Relaxed structures: Ccce AuSn4(110) on F-43m BeS(110)

3 cells of AuSn4(110) on 8 of BeS(110), with [1-10] along [1-10]; the film is strained by +2.0% and −0.4% in the plane and −0.8% along its normal. The learned potential PET-MAD placed the film on the substrate, for up to three pairs of terminations. DFT then relaxed up to 6 Å on each side of the interface, with the rest of the substrate held and the rest of the film rigid, and the same atoms of each slab alone.

The strained slab of Ccce AuSn4(110) alone (15 Au and 60 Sn atoms), relaxed in r2SCAN+rVV10:
75
Lattice="6.8798 0 0 0 19.4589 0 0 0 26.88" pbc="T T F"
Sn 6.614 -0.001 6.468
Sn 6.615 6.486 6.468
Sn 6.614 12.972 6.468
Sn 4.734 4.249 7.507
Sn 4.734 10.735 7.508
Sn 4.734 17.221 7.507
Sn 1.54 4.449 7.807
Sn 1.54 10.936 7.807
Sn 1.54 17.422 7.807
Au 6.65 2.272 8.057
Au 6.65 8.758 8.057
Au 6.65 15.245 8.057
Sn 2.171 0.898 8.731
Sn 2.171 7.385 8.731
Sn 2.171 13.871 8.731
Sn 5.499 0.07 9.377
Sn 5.499 6.556 9.377
Sn 5.499 13.042 9.377
Sn 5.971 3.553 10.455
Sn 5.971 10.039 10.455
Sn 5.971 16.525 10.455
Sn 2.914 3.277 10.616
Au 1.15 5.545 10.627
Sn 2.914 9.763 10.616
Au 1.15 12.031 10.627
Sn 2.914 16.25 10.616
Au 1.15 18.518 10.627
Sn 3.537 0.115 11.757
Sn 3.537 6.601 11.757
Sn 3.537 13.088 11.757
Sn 0.28 1.209 12.301
Sn 0.28 7.696 12.301
Sn 0.28 14.182 12.301
Sn 0.806 4.448 13.256
Sn 0.806 10.934 13.256
Sn 0.806 17.421 13.256
Au 2.727 2.277 13.437
Au 2.727 8.763 13.437
Au 2.727 15.249 13.437
Sn 4.64 4.446 13.614
Sn 4.64 10.932 13.614
Sn 4.64 17.419 13.614
Sn 5.172 1.229 14.588
Sn 5.172 7.716 14.588
Sn 5.172 14.202 14.588
Sn 1.88 0.129 15.147
Sn 1.88 6.615 15.147
Sn 1.88 13.102 15.147
Sn 2.4 3.299 16.154
Au 4.26 5.52 16.205
Sn 2.4 9.785 16.154
Au 4.26 12.006 16.205
Sn 2.4 16.271 16.154
Au 4.26 18.493 16.205
Sn 6.264 3.515 16.412
Sn 6.264 10.001 16.412
Sn 6.264 16.487 16.412
Sn 6.758 0.015 17.458
Sn 6.758 6.502 17.458
Sn 6.758 12.988 17.458
Sn 3.178 0.893 18.118
Sn 3.178 7.38 18.118
Sn 3.178 13.866 18.118
Au 5.58 2.221 18.777
Au 5.58 8.707 18.777
Au 5.58 15.194 18.777
Sn 3.795 4.404 18.918
Sn 3.795 10.891 18.918
Sn 3.795 17.377 18.918
Sn 0.618 4.177 19.318
Sn 0.618 10.663 19.318
Sn 0.618 17.15 19.318
Sn 5.63 6.426 20.36
Sn 5.63 12.912 20.36
Sn 5.63 19.398 20.36
